Relaxed surfaces of NiRu2Os7Zn2Cu6H2 (P3m1)

Miller indices refer to the conventional cell with roughly a = 2.7 Å, c = 38.1 Å. A slab's termination, or an adsorbate's site, needn't be the most stable one. Unless it was free, the lattice is the bulk crystal's, which may come from another functional.

A (0001) slab (6 Cu, 2 H, 1 Ni, 7 Os, 2 Ru and 2 Zn atoms), relaxed in r2SCAN with the first 14 atoms held:
20
Lattice="2.711 0 0 -1.3555 2.3478 0 0 0 51.0543" pbc="T T F"
Os 0 0 11.739
Os 0 1.565 13.898
Os 0 0 16.096
Os 0 1.565 18.256
Os 0 0 20.418
Os 0 1.565 22.621
Os 0 0 24.771
Ru 0 1.565 26.876
Zn 0 0 29.054
Cu 1.355 0.783 31.104
Cu 0 1.565 33.069
Cu 0 0 35.029
Zn 1.355 0.783 37.066
Cu 0 0 39.104
H 1.355 0.783 6.887
Ni 0 0 7.581
Ru 0 1.565 9.638
Cu 0 1.565 41.044
Cu 1.355 0.783 43.079
H 0 0 43.772

A (10-10) slab (30 Cu, 10 H, 5 Ni, 35 Os, 10 Ru and 10 Zn atoms), relaxed in r2SCAN with the first 40 atoms held:
100
Lattice="2.711 0 0 0 38.0524 0 0 0 27.7241" pbc="T T F"
Cu 0 23.602 11.906
Zn 0 29.564 11.906
Cu 0 35.564 11.906
H 0 37.76 11.906
Ni 1.355 -0.002 12.688
Os 1.355 4.237 12.688
Os 1.355 8.594 12.688
Os 1.355 12.916 12.688
Os 1.355 17.268 12.688
Zn 1.355 21.552 12.688
Cu 1.355 27.527 12.688
Cu 1.355 31.602 12.688
H 1.355 36.342 12.688
Ru 0 2.145 13.471
Os 0 6.396 13.471
Os 0 10.754 13.471
Os 0 15.119 13.471
Ru 0 19.374 13.471
Cu 0 25.567 13.471
Cu 0 33.559 13.471
Cu 1.355 23.602 14.253
Zn 1.355 29.564 14.253
Cu 1.355 35.564 14.253
H 1.355 37.76 14.253
Ni 0 -0.002 15.036
Os 0 4.237 15.036
Os 0 8.594 15.036
Os 0 12.916 15.036
Os 0 17.268 15.036
Zn 0 21.552 15.036
Cu 0 27.527 15.036
Cu 0 31.602 15.036
H 0 36.342 15.036
Ru 1.355 2.145 15.819
Os 1.355 6.396 15.819
Os 1.355 10.754 15.819
Os 1.355 15.119 15.819
Ru 1.355 19.374 15.819
Cu 1.355 25.567 15.819
Cu 1.355 33.559 15.819
Zn 0 29.667 7.505
Cu 1.355 27.53 8.341
Cu 1.355 31.761 8.388
Cu 0 25.505 9.121
Cu 0 33.769 9.204
H 0 36.82 9.269
Zn 1.355 29.613 9.732
H 1.355 0.833 9.752
Cu 1.355 23.506 9.81
Cu 1.355 35.878 9.783
Ni 0 0.042 10.297
Zn 0 21.421 10.251
Os 0 4.252 10.443
Os 0 8.589 10.443
Os 0 12.925 10.448
Os 0 17.252 10.42
Cu 0 27.541 10.481
Cu 0 31.653 10.514
Ru 1.355 2.14 11.12
Os 1.355 6.401 11.105
Os 1.355 10.754 11.091
Os 1.355 15.116 11.101
Ru 1.355 19.346 11.111
Cu 1.355 25.563 11.252
Cu 1.355 33.631 11.265
Cu 0 23.561 16.506
H 0 0.758 16.593
Cu 0 35.66 16.563
Zn 0 29.595 16.74
Cu 1.355 27.568 17.198
Cu 1.355 31.628 17.232
H 1.355 36.453 17.248
Ni 1.355 38.044 17.323
Os 1.355 4.237 17.43
Os 1.355 8.595 17.431
Os 1.355 12.913 17.43
Os 1.355 17.27 17.421
Zn 1.355 21.512 17.372
Cu 0 25.593 17.923
Cu 0 33.649 17.948
Ru 0 2.124 18.225
Os 0 6.398 18.2
Os 0 10.756 18.205
Os 0 15.117 18.197
Ru 0 19.372 18.206
Cu 1.355 23.61 18.692
Cu 1.355 35.719 18.887
H 1.355 37.693 18.92
Ni 0 37.919 19.729
Os 0 4.244 19.791
Os 0 8.604 19.786
Os 0 12.916 19.785
Os 0 17.268 19.776
Zn 0 21.686 19.842
H 0 36.198 19.871
Ru 1.355 2.08 20.341
Os 1.355 6.403 20.435
Os 1.355 15.113 20.439
Ru 1.355 19.408 20.358
Os 1.355 10.76 20.462

A (01-11) slab (30 Cu, 10 H, 5 Ni, 35 Os, 10 Ru and 10 Zn atoms), relaxed in r2SCAN with the first 40 atoms held:
100
Lattice="2.711 0 0 -1.3555 38.1247 0 0 0 27.044" pbc="T T F"
Os 0 13.181 11.36
Cu 1.355 25.855 11.362
H 0 38.074 11.392
Cu 0 35.882 11.527
Os 0 8.867 11.626
Ru 1.355 19.674 11.743
Os 0 4.518 11.894
Zn 0 29.893 11.897
Os 1.355 15.428 12.005
Ni 0 0.287 12.155
Os 1.355 11.071 12.274
Cu 0 23.943 12.264
H 1.355 36.707 12.26
Os 1.355 6.721 12.542
Cu 1.355 31.976 12.552
Ru 1.355 2.478 12.804
Cu 1.355 27.908 12.803
Zn 1.355 21.945 13.171
Cu 0 33.978 13.213
Os 1.355 17.669 13.435
H 0 0.094 13.735
Os 1.355 13.325 13.703
Cu 0 26 13.705
Cu 1.355 36.027 13.87
Os 1.355 9.012 13.969
Ru 0 19.819 14.086
Os 1.355 4.663 14.237
Zn 1.355 30.038 14.24
Os 0 15.573 14.348
Ni 1.355 0.431 14.498
Os 0 11.216 14.617
Cu 1.355 24.087 14.607
H 0 36.852 14.604
Os 0 6.866 14.886
Cu 0 32.12 14.896
Ru 0 2.622 15.147
Cu 0 28.053 15.147
Zn 0 22.089 15.514
Cu 1.355 34.122 15.556
Os 0 17.814 15.778
Zn 0 29.788 7.485
Cu 1.355 31.91 8.254
Cu 1.355 27.715 8.416
Zn 1.355 21.567 8.68
Os 1.355 17.349 8.827
H 0 36.984 8.809
Cu 0 33.949 8.95
Os 1.355 13.043 9.117
H 0 0.943 9.171
Cu 0 25.733 9.245
Os 1.356 8.723 9.385
Ru 0 19.477 9.38
Cu 1.356 36.082 9.388
Os -0.001 15.262 9.638
Os 1.356 4.395 9.654
Zn 1.355 29.84 9.721
Ni 1.355 0.189 9.765
Os 0 10.921 9.899
Cu 1.356 23.775 10.04
Os 0.001 6.581 10.18
Cu 0 31.907 10.384
Ru 0.001 2.328 10.459
Cu 0 27.807 10.573
Zn 0 21.792 10.907
Cu 1.355 33.918 11.012
Os 0 17.506 11.084
Cu 1.355 26.134 15.889
H 1.355 1.288 16.006
Os 0 13.463 16.088
Cu 0.001 36.27 16.169
Os 0 9.157 16.358
Ru 1.355 19.959 16.482
Os 0 4.81 16.627
Os 1.355 15.707 16.702
Zn 0 30.268 16.707
Ni -0.001 0.567 16.779
Cu 0 24.17 16.793
H 1.356 37.1 16.809
Os 1.355 11.357 16.999
Cu 1.356 32.307 17.097
Cu 1.356 28.288 17.229
Os 1.355 7.012 17.262
Ru 1.356 2.75 17.551
Cu 0 34.36 17.682
Cu 0 26.413 17.972
Os 1.355 17.912 18.146
Zn 1.356 22.231 18.065
H 0 0.325 18.396
Os 1.356 13.61 18.434
Cu 1.356 36.476 18.49
Os 1.355 9.313 18.71
Ru 0 20.037 18.653
Cu 1.355 24.572 18.782
Os 1.355 4.961 18.983
Os 0 15.83 18.963
Ni 1.355 0.59 19.192
Os 0 11.503 19.254
H 0 37.008 19.445
Os 0 7.157 19.492
Ru 0 2.837 19.666

A (10-12) slab (30 Cu, 10 H, 5 Ni, 35 Os, 10 Ru and 10 Zn atoms), relaxed in r2SCAN with the first 41 atoms held:
100
Lattice="2.711 0 0 0 38.341 0 0 0 27.6798" pbc="T T F"
Cu 1.355 34.818 11.579
H 1.355 36.997 11.848
Os 0 5.389 11.89
Os 1.355 11.956 11.912
Cu 1.355 24.703 11.908
Cu 0 30.789 11.87
Os 0 9.715 12.424
Os 1.355 16.276 12.445
Cu 0 22.657 12.444
H 0 35.494 12.451
Ni 0 37.188 12.66
Cu 1.355 32.636 12.887
Os 0 14.047 12.958
Zn 1.355 20.527 12.97
Os 0 3.055 13.179
Zn 0 28.574 13.174
Ru 0 18.269 13.479
Ru 1.355 0.882 13.7
Os 0 7.38 13.713
Cu 1.355 26.457 13.701
Cu 0 34.53 13.909
Os 1.355 5.102 14.22
Os 0 11.669 14.242
Cu 0 24.416 14.238
Cu 1.355 30.501 14.2
H 0 36.709 14.178
Os 1.355 9.427 14.754
Os 0 15.988 14.775
Cu 1.355 22.37 14.774
H 1.355 35.206 14.781
Ni 1.355 36.901 14.99
Cu 0 32.348 15.217
Os 1.355 13.759 15.289
Zn 0 20.24 15.3
Os 1.355 2.767 15.509
Zn 1.355 28.287 15.504
Ru 1.355 17.982 15.81
Ru 0 0.595 16.03
Os 1.355 7.092 16.043
Cu 0 26.169 16.031
Cu 1.355 34.242 16.239
Cu 0 31.573 7.859
Os 0 3.678 8.577
Zn 0 29.052 8.65
Cu 1.355 33.425 8.756
Ru 1.355 1.535 9.101
Os 0 7.948 9.138
H 1.355 36.384 9.089
H 0 0.159 9.329
Cu 1.355 26.942 9.339
Os 1.355 5.71 9.537
Cu 0 35.404 9.517
Os 0 12.245 9.69
Cu 0 24.865 9.829
Cu 1.355 31.019 9.763
Os 1.355 10.013 10.061
Os 0 16.539 10.19
Cu 1.355 22.796 10.329
Ni 1.355 37.516 10.261
Zn 0 20.684 10.519
Os 1.355 14.339 10.607
Cu 0 32.951 10.735
Os 1.355 3.36 10.839
Zn 1.355 28.83 10.972
Ru 1.355 18.531 11.139
Ru 0 1.17 11.374
Os 1.355 7.687 11.366
Cu 0 26.728 11.495
Cu 0 30.234 16.438
Cu 1.355 24.142 16.451
H 1.355 36.296 16.451
Os 0 4.812 16.568
Os 1.355 11.37 16.615
Cu 0 22.066 16.981
Os 0 9.128 17.112
Os 1.355 15.693 17.143
H 0 34.902 17.144
Ni 0 36.568 17.256
Cu 1.355 32.119 17.448
Zn 1.355 19.919 17.612
Os 0 13.459 17.651
Zn 0 28.106 17.844
Os 0 2.467 17.864
Cu 1.355 26.016 18.145
Ru 1.355 0.275 18.206
Ru 0 17.684 18.176
Os 0 6.793 18.403
Cu 0 23.949 18.565
Cu 0 34.096 18.683
Os 1.355 4.535 18.791
H 1.355 33.077 18.912
Os 0 11.075 18.951
Cu 1.355 21.879 19.141
Ni 1.355 36.267 19.246
Os 1.355 8.846 19.351
Os 0 15.406 19.479
Os 1.355 13.181 19.872
H 0 35.524 19.85
Zn 0 19.794 20.054
Ru 1.355 17.464 20.317

A (01-17) slab (30 Cu, 10 H, 5 Ni, 35 Os, 10 Ru and 10 Zn atoms), relaxed in r2SCAN with the first 41 atoms held:
100
Lattice="2.711 0 0 -1.3555 41.4497 0 0 0 26.3718" pbc="T T F"
Os 0 15.121 11.052
Os 1.355 12.788 11.207
Cu 0 26.574 11.221
H 1.355 39.94 11.415
Ru 1.355 19.958 11.521
Os 0 17.715 11.637
Ru 0 1.348 11.886
Cu 0 28.994 11.88
Ni 0 40.517 12.019
Zn 1.355 22.578 12.094
Cu 1.355 37.924 12.286
Os 1.355 6.182 12.355
Cu 1.355 33.666 12.42
Cu 0 35.773 12.362
Os 0 3.89 12.493
Zn 0 31.485 12.51
Cu 1.355 25.081 12.718
H 0 38.949 12.696
Os 0 11.114 12.783
Os 1.355 8.821 12.921
Os 1.355 16.052 13.207
Os 0 13.719 13.363
Cu 1.355 27.505 13.376
H 0 40.871 13.57
Ru 0 20.889 13.676
Os 1.355 18.646 13.792
Ru 1.355 2.279 14.041
Cu 1.355 29.925 14.036
Ni 0 -0.002 14.174
Zn 0 23.509 14.249
Cu 0 38.855 14.441
Os 0 7.113 14.511
Cu 1.355 36.704 14.518
Os 1.355 4.821 14.648
Cu 0 34.597 14.575
Zn 1.355 32.416 14.665
Os 1.355 12.045 14.938
Cu 0 26.011 14.873
H 1.355 39.88 14.851
Os 0 9.752 15.076
Os 0 16.983 15.363
Ru 1.355 18.043 7.271
Os 0 15.849 7.414
Zn 1.356 20.757 7.861
Os 1.355 4.289 8.137
Os 0 2.061 8.248
Os 0 9.206 8.527
Os 1.356 6.964 8.625
Cu 1.355 23.326 8.748
Os 1.356 14.13 8.895
H -0.001 40.127 9.004
Os 0 11.868 9.081
Ru 0 19.01 9.332
Cu 1.355 25.766 9.337
H 1.355 38.02 9.37
Os 1.356 16.768 9.453
Ru 1.355 0.408 9.744
Ni 1.354 39.588 9.818
Zn 0 21.623 9.97
Cu 1.356 28.21 9.963
Os 0 5.248 10.183
Cu 0 37.332 10.204
Os 1.356 2.976 10.316
Zn 1.355 30.741 10.324
Cu 0 32.962 10.428
Cu 1.355 35.134 10.414
Os 1.355 10.183 10.585
Os 0 7.877 10.706
Cu 0 24.172 10.672
H 0 1.305 15.311
Cu 0 28.374 15.429
Os 1.356 14.645 15.534
Ru 1.356 21.77 15.745
Os 0 19.582 15.957
Cu 0 30.801 16.055
Ru 0 3.214 16.244
Ni 1.356 0.894 16.276
Zn 1.355 24.286 16.395
Cu 1.356 39.844 16.519
Os 1.356 8.032 16.623
Cu 1.356 35.468 16.613
Cu 0.001 37.606 16.556
Os 0.001 5.791 16.826
Cu 1.355 26.775 16.777
Zn 0.001 33.32 16.794
H 0.001 40.846 16.825
Os 1.355 10.728 17.128
Os 0 12.975 17.075
Cu 1.356 29.2 17.343
Os 1.356 17.897 17.451
Os 0 15.65 17.56
H 1.356 1.171 17.886
Cu 1.356 31.624 17.996
Ru 1.356 4.004 18.201
Ni 0.001 1.726 18.513
Cu 1.356 38.449 18.514
Cu 0.001 36.284 18.626
Cu 0.001 40.782 18.62
Zn 1.356 34.173 18.91
H 0.001 0.178 19.319

A (10-11) slab (30 Cu, 10 H, 5 Ni, 35 Os, 10 Ru and 10 Zn atoms), relaxed in r2SCAN with the first 48 atoms held:
100
Lattice="2.711 0 0 1.3555 38.1247 0 0 0 28.508" pbc="T T F"
H 1.355 37.448 11.495
Cu 2.711 27.185 11.646
Os 1.355 14.753 11.663
Ru 1.355 18.999 11.925
Cu 2.711 31.253 11.897
H 2.711 35.984 12.189
Cu 1.355 25.181 12.306
Ni 2.711 37.689 12.294
Os 1.355 3.795 12.555
Os 1.355 8.144 12.823
Cu 1.355 33.158 12.798
Cu 2.711 23.171 12.966
Os 1.355 12.458 13.089
Ru 2.711 1.659 13.207
Zn 2.711 29.122 13.333
Os 1.355 16.802 13.357
Os 2.711 5.902 13.469
Zn 1.355 21.077 13.621
Os 2.711 10.252 13.737
Cu 2.711 35.111 13.703
H 2.711 37.303 13.838
Os 2.711 14.609 14.006
Cu 1.355 27.041 13.989
Cu 1.355 31.108 14.24
Ru 2.711 18.855 14.268
H 1.355 35.839 14.532
Cu 2.711 25.036 14.649
Ni 1.355 37.544 14.637
Os 2.711 3.651 14.898
Cu 2.711 33.014 15.142
Os 2.711 8 15.166
Cu 1.355 23.027 15.31
Os 2.711 12.313 15.433
Ru 1.355 1.514 15.55
Os 2.711 16.657 15.701
Zn 1.355 28.977 15.677
Os 1.355 5.757 15.812
Zn 2.711 20.933 15.964
Cu 1.355 34.967 16.046
Os 1.355 10.107 16.081
H 1.355 37.159 16.181
Os 1.355 14.464 16.349
Cu 2.711 26.896 16.332
Ru 1.355 18.71 16.611
Cu 2.711 30.963 16.583
H 2.711 35.695 16.875
Cu 1.355 24.892 16.993
Ni 2.711 37.399 16.98
Cu 2.711 31.88 7.872
Cu 1.355 33.774 8.679
Zn 2.711 29.392 8.772
H 1.355 36.751 8.777
Cu 2.711 35.805 9.276
H 1.356 0.622 9.396
Cu 1.355 27.288 9.52
Cu 1.355 31.418 9.799
Ni 1.355 37.933 9.908
Cu 2.71 25.221 10.19
Os 2.711 3.961 10.311
Os 2.711 8.282 10.582
Cu 2.711 33.419 10.681
Cu 1.355 23.197 10.838
Ru 1.354 1.814 10.862
Os 2.711 12.61 10.856
Os 1.356 6.058 11.11
Os 2.711 16.937 11.106
Zn 1.356 29.258 11.098
Zn 2.711 21.103 11.166
Os 1.355 10.402 11.361
Cu 1.355 35.385 11.386
Os 1.356 3.496 17.281
Cu 1.356 32.924 17.337
Os 1.355 7.851 17.557
Cu 2.711 22.851 17.553
Os 1.356 12.163 17.823
Ru 2.711 1.346 17.927
Zn 2.711 28.918 18.046
Os 1.356 16.509 18.082
Os 2.711 5.612 18.187
Zn 1.356 20.751 18.296
Cu 2.711 34.948 18.425
Os 2.711 9.961 18.464
Cu 1.356 26.866 18.482
H 2.712 36.942 18.562
Os 2.711 14.314 18.725
Ru 2.711 18.56 18.991
Cu 2.711 24.824 19.08
H 1.356 35.376 19.423
Ni 1.356 37.115 19.361
Os 2.71 3.359 19.638
Cu 1.356 22.789 19.724
Os 2.711 7.712 19.907
Ru 1.355 1.163 20.042
Os 2.711 12.02 20.174
Os 1.355 5.473 20.418
Os 2.711 16.369 20.432
Os 1.355 9.824 20.716
Zn 2.711 20.779 20.754
Os 1.355 14.174 20.96
Ru 1.356 18.473 21.141

A (01-12) slab (30 Cu, 10 H, 5 Ni, 35 Os, 10 Ru and 10 Zn atoms), relaxed in r2SCAN with the first 41 atoms held:
100
Lattice="2.711 0 0 0 38.341 0 0 0 27.6256" pbc="T T F"
Cu 1.355 23.903 11.574
Os 0 15.389 11.836
Os 1.355 8.817 11.859
Cu 0 27.894 11.87
Cu 1.355 33.978 11.908
H 0 38.243 12.17
Os 1.355 4.493 12.392
Os 0 11.056 12.371
Cu 0 36.063 12.439
Zn 0 21.965 12.602
Ni 1.355 0.285 12.912
Os 0 6.731 12.905
Cu 1.355 26.045 12.887
Os 0 17.713 13.127
H 1.355 36.931 13.121
Zn 0 30.108 13.174
Ru 0 2.512 13.425
Ru 1.355 19.899 13.645
Os 0 13.394 13.66
Cu 1.355 32.226 13.701
Cu 0 24.191 13.904
Os 0 9.105 14.189
Os 1.355 15.676 14.166
Cu 1.355 28.182 14.2
Cu 0 34.265 14.238
H 1.355 0.189 14.5
Os 0 4.78 14.722
Os 1.355 11.344 14.701
Cu 1.355 36.351 14.769
Zn 1.355 22.252 14.932
Ni 0 0.573 15.242
Os 1.355 7.019 15.235
Cu 0 26.333 15.217
Os 1.355 18.001 15.457
Zn 1.355 30.395 15.504
H 0 37.219 15.451
Ru 1.355 2.799 15.755
Os 1.355 13.681 15.99
Ru 0 20.186 15.975
Cu 0 32.514 16.031
Cu 1.355 24.478 16.234
Cu 0 27.377 7.78
Zn 0 21.302 8.154
Os 0 17.085 8.53
Cu 1.355 25.489 8.614
Zn 0 29.796 8.654
Ru 1.355 19.244 8.947
Os 0 12.817 9.093
Cu 0 23.584 9.422
Cu 1.355 31.868 9.375
Os 1.355 15.061 9.479
Os 0 8.529 9.628
Cu 1.355 27.746 9.74
H 0 36.98 9.671
H 1.355 0.748 9.899
Cu 0 33.938 9.881
Os 1.355 10.749 10.006
Os 0 4.228 10.165
Cu 1.355 36.095 10.282
Zn 1.355 21.651 10.361
Ni 0 0.027 10.534
Os 1.355 6.443 10.556
Cu 0 25.785 10.694
Os 1.355 17.381 10.776
Zn 1.355 29.886 10.974
Ru 1.355 2.212 11.096
Os 1.355 13.091 11.319
Ru 0 19.568 11.261
Cu 0 31.969 11.508
Cu 0 28.544 16.407
Os 0 15.956 16.504
Cu 1.355 34.582 16.472
Os 1.355 9.4 16.562
H 0 1.523 16.693
Cu 0 36.741 17.046
Os 1.355 5.076 17.098
Os 0 11.64 17.059
Cu 1.355 26.739 17.304
Ni 1.355 0.849 17.512
Zn 0 22.561 17.463
Os 0 7.315 17.598
H 1.355 37.601 17.638
Os 0 18.256 17.799
Zn 0 30.661 17.862
Ru 0 3.076 18.147
Ru 1.355 20.409 18.155
Cu 0 24.921 18.195
Cu 1.355 32.767 18.157
Os 0 13.976 18.347
Cu 0 34.871 18.597
Os 1.355 16.222 18.748
Os 0 9.702 18.897
H 1.355 0.689 19.139
Os 1.355 11.926 19.299
Cu 1.355 37.049 19.342
Os 0 5.372 19.44
Os 1.355 7.598 19.814
Ni 0 1.014 19.91
Ru 1.355 3.292 20.252
H 0 37.656 20.254

A (10-13) slab (30 Cu, 10 H, 5 Ni, 35 Os, 10 Ru and 10 Zn atoms), relaxed in r2SCAN with the first 40 atoms held:
100
Lattice="2.711 0 0 1.3555 38.6987 0 0 0 27.1787" pbc="T T F"
Cu 2.711 27.067 11.449
Os 2.711 10.005 11.474
Os 2.711 3.312 11.827
Os 1.355 16.553 11.89
Cu 1.355 24.997 11.862
Cu 1.355 35.113 12.142
Ru 1.355 1.112 12.216
Cu 2.711 31.074 12.191
Os 2.711 14.297 12.269
Cu 2.711 22.923 12.274
H 1.355 37.272 12.542
Os 2.711 7.596 12.62
Zn 1.355 20.765 12.67
Os 1.355 5.292 12.99
Ru 2.711 18.48 13.043
H 2.711 35.735 13.053
Cu 1.355 32.856 13.316
Os 2.711 11.846 13.407
Zn 2.711 28.785 13.359
Ni 2.711 37.414 13.364
Os 1.355 9.577 13.783
Cu 1.355 26.639 13.757
Os 1.355 2.884 14.136
Os 2.711 16.125 14.199
Cu 2.711 24.57 14.17
Ru 2.711 0.684 14.524
Cu 1.355 30.647 14.499
Cu 2.711 34.686 14.451
Os 1.355 13.87 14.577
Cu 1.355 22.495 14.582
Os 1.355 7.169 14.929
H 2.711 36.845 14.85
Zn 2.711 20.337 14.979
Os 2.711 4.865 15.298
Ru 1.355 18.053 15.352
H 1.355 35.308 15.362
Cu 2.711 32.429 15.625
Os 1.355 11.418 15.715
Zn 1.355 28.358 15.667
Ni 1.355 36.987 15.673
Os 2.711 4.232 7.259
H 2.711 37.157 7.453
Ru 1.355 2.067 7.646
H 2.711 0.693 7.685
Cu 1.355 36.272 8.02
Os 2.711 8.455 8.079
Cu 2.711 31.927 8.128
Os 1.355 6.197 8.339
Ni 2.711 38.361 8.599
Zn 2.711 29.469 8.833
Os 2.711 12.701 8.891
Cu 1.355 33.799 8.978
Os 1.355 10.451 9.128
Cu 1.355 27.356 9.354
Os 1.355 3.773 9.503
Os 2.711 16.953 9.654
Cu 2.711 25.254 9.773
Ru 2.711 1.553 9.897
Os 1.355 14.734 9.938
Cu 2.711 35.608 9.96
Cu 1.355 31.426 10.06
H 2.711 37.685 10.089
Zn 2.711 21.067 10.237
Cu 1.355 23.181 10.17
Os 1.355 8.056 10.291
Os 2.711 5.742 10.654
Ru 1.355 18.883 10.724
H 1.355 36.214 10.808
Ni 1.355 37.862 10.99
Os 1.355 12.276 11.085
Zn 1.355 29.182 11.149
Cu 2.711 33.28 11.117
Cu 2.711 26.261 15.94
Os 2.711 9.147 16.108
Cu 1.355 24.19 16.337
Os 2.711 2.466 16.465
Os 1.355 15.691 16.542
Ru 1.355 0.297 16.721
Cu 2.711 30.185 16.689
Cu 2.711 22.074 16.758
Os 2.711 13.428 16.909
Cu 1.355 34.393 16.918
H 1.355 36.302 17.181
Os 2.711 6.738 17.26
Zn 1.355 19.885 17.262
Os 1.355 4.472 17.515
Cu 1.355 32 17.6
Ru 2.711 17.617 17.695
Ni 2.711 36.716 17.785
H 2.711 34.944 17.88
Zn 2.711 28.021 17.994
Os 2.711 10.977 18.054
Cu 1.355 25.939 18.086
Os 1.355 8.733 18.328
Cu 2.711 23.856 18.438
Os 2.711 15.259 18.856
Cu 1.355 21.75 18.903
Os 1.355 13.014 19.11
Zn 2.711 19.61 19.694
Ru 1.355 17.265 19.815

A (01-13) slab (30 Cu, 10 H, 5 Ni, 35 Os, 10 Ru and 10 Zn atoms), relaxed in r2SCAN with the first 40 atoms held:
100
Lattice="2.711 0 0 -1.3555 38.6987 0 0 0 27.1764" pbc="T T F"
Os 0 11.144 11.474
Cu 1.355 32.356 11.527
Os 0 17.835 11.827
H 0 -0.002 11.945
Os 1.355 4.593 11.89
Cu 0 34.423 11.94
Ru 1.355 20.047 12.214
Cu 0 24.347 12.213
Os 0 6.859 12.267
Cu 1.355 28.349 12.269
Cu 1.355 36.537 12.345
Os 0 13.555 12.619
Ni 1.355 0.425 12.662
Ru 0 2.678 13.041
Os 1.355 15.864 12.988
H 0 37.444 12.973
Os 0 9.305 13.406
Zn 1.355 22.474 13.356
Cu 0 26.564 13.395
Zn 1.355 30.637 13.437
Os 1.355 11.571 13.782
Cu 0 32.783 13.836
Os 1.355 18.262 14.136
Os 0 5.021 14.199
Cu 1.355 34.851 14.249
H 1.355 0.425 14.254
Ru 0 20.474 14.522
Cu 1.355 24.774 14.522
Os 1.355 7.286 14.575
Cu 0 28.776 14.577
Cu 0 36.965 14.653
Os 1.355 13.982 14.928
Ni 0 0.852 14.97
Ru 1.355 3.106 15.349
Os 0 16.291 15.296
H 1.355 37.872 15.281
Os 1.355 9.733 15.714
Zn 0 22.901 15.665
Cu 1.355 26.991 15.703
Zn 0 31.064 15.746
Os 0 16.936 7.272
Ru 1.356 19.111 7.647
Os 0 12.695 8.085
Cu 1.355 27.566 8.208
Os 1.355 14.956 8.336
Zn 1.355 21.61 8.767
Os 0 8.449 8.883
Zn 1.355 30.026 8.915
Os 1.356 10.696 9.127
Cu 0 25.739 9.157
Cu 0 32.144 9.443
Os 1.355 17.38 9.485
H 1.356 37.281 9.527
H 1.356 0.706 9.627
Os 0 4.191 9.681
Os 1.356 6.424 9.939
Ru 0 19.593 9.868
Cu 1.355 34.256 9.901
Cu 1.356 23.887 10.065
Cu 0 28.054 10.146
Cu 0 36.433 10.188
Ni 0.001 0.021 10.305
Os 1.355 13.105 10.291
Os 0 15.411 10.65
Ru 1.355 2.237 10.734
Os 1.356 8.873 11.081
Zn 0 22.008 11.054
Cu 1.355 26.162 11.221
Zn 0 30.263 11.238
Cu 1.356 33.194 16.031
Os 0 12.005 16.107
H 0 1.887 16.362
Cu 0 35.293 16.441
Os 0.001 18.68 16.463
Os 1.356 5.459 16.55
Ru 1.355 20.858 16.738
Cu 0 25.122 16.673
Cu 1.356 29.241 16.775
Os 0 7.727 16.907
Cu 1.355 37.484 16.901
Ni 1.355 1.265 17.22
Os 0 14.414 17.26
H 0 38.384 17.433
Os 1.355 16.683 17.511
Ru 0 3.529 17.719
Cu 0 27.423 17.754
Zn 1.356 23.146 17.932
Zn 1.355 31.471 18.05
Os 0 10.182 18.052
Cu 0 33.575 18.181
Os 1.355 12.422 18.331
Cu 1.355 35.7 18.546
Cu 1.356 25.552 18.629
H 1.356 1.189 18.853
Os 0 5.901 18.869
Os 1.356 8.146 19.103
Cu 0 37.93 19.167
Ni 0 1.571 19.6
Ru 1.355 3.868 19.805
H 1.356 38.595 20.042

A (01-13) slab (30 Cu, 10 H, 5 Ni, 35 Os, 10 Ru and 10 Zn atoms), relaxed in r2SCAN with the first 38 atoms held:
100
Lattice="2.711 0 0 -1.3555 38.6987 0 0 0 25.6475" pbc="T T F"
Os 1.355 6.432 10.738
Ru 0 19.62 10.685
Cu 1.355 23.92 10.685
Cu 0 27.921 10.74
Cu 0 36.11 10.816
Ni 0 -0.002 11.133
Os 1.355 13.128 11.09
H 1.355 37.017 11.444
Ru 1.355 2.251 11.512
Os 0 15.436 11.459
Zn 0 22.047 11.827
Os 1.355 8.878 11.877
Cu 1.355 26.137 11.866
Zn 0 30.209 11.908
Os 0 11.144 12.253
Cu 1.355 32.356 12.307
Os 0 17.835 12.607
H 0 -0.002 12.725
Os 1.355 4.593 12.67
Cu 0 34.423 12.72
Os 0 6.859 13.047
Ru 1.355 20.047 12.993
Cu 0 24.347 12.993
Cu 1.355 28.349 13.048
Cu 1.355 36.537 13.124
Ni 1.355 0.425 13.442
Os 0 13.555 13.399
Ru 0 2.678 13.82
Os 1.355 15.864 13.767
H 0 37.444 13.752
Zn 1.355 22.474 14.136
Os 0 9.305 14.185
Cu 0 26.564 14.175
Zn 1.355 30.637 14.217
Os 1.355 11.571 14.562
Cu 0 32.783 14.615
Os 1.355 18.262 14.915
Os 0 5.021 14.979
Os 1.355 8.016 7.321
Zn 0 21.143 7.414
Zn 0 29.644 7.509
Os -0.001 10.22 7.702
Cu 1.356 25.357 7.698
H 0 36.887 7.977
H 0.001 0.316 8.068
Os 1.356 3.779 8.147
Os 0 16.972 8.089
Cu 1.356 31.797 8.052
Os 0 6.017 8.412
Ru 1.356 19.15 8.358
Cu 0 23.491 8.542
Cu 1.356 27.662 8.539
Cu 0 33.894 8.493
Cu 1.356 36.058 8.658
Ni 0.001 38.331 8.748
Os 0 12.713 8.818
Os 1.355 14.963 9.13
Ru 0.001 1.822 9.212
Os 0 8.467 9.548
Zn 1.356 21.622 9.6
Cu 0 25.781 9.677
Zn 1.356 29.869 9.746
Os 1.355 10.728 9.919
Cu 0 32.019 10.161
Os 0 4.171 10.346
Os 1.355 17.392 10.287
H 0 38.192 10.368
Cu 1.356 34.097 10.541
H 1.356 1.462 14.831
Cu 1.356 34.907 14.92
Cu 1.356 24.685 15.187
Cu 0 28.803 15.196
Os 1.356 7.296 15.371
Ru 0 20.473 15.368
Cu 0 37.097 15.373
Ni 0 0.847 15.692
Os 1.356 13.962 15.717
H 1.356 37.974 15.927
Os 0 16.248 16.103
Ru 1.356 3.108 16.179
Cu 1.356 27.013 16.238
Os 1.355 9.767 16.523
Zn 0 22.882 16.658
Zn 0.001 31.196 16.688
Cu 1.356 33.282 16.716
Os 0 11.992 16.856
Cu 0.001 35.363 17.053
Os 0 18.629 17.244
Cu 0 25.246 17.163
Cu 1.356 29.23 17.213
H 0 0.802 17.331
Os 1.355 5.47 17.323
Ru 1.355 20.79 17.528
Os 0 7.708 17.555
Cu 1.356 37.55 17.665
Os 0 14.464 17.934
Ni 1.356 1.166 18.083
Ru 0 3.45 18.269
Os 1.356 16.679 18.348
H 0 38.203 18.543
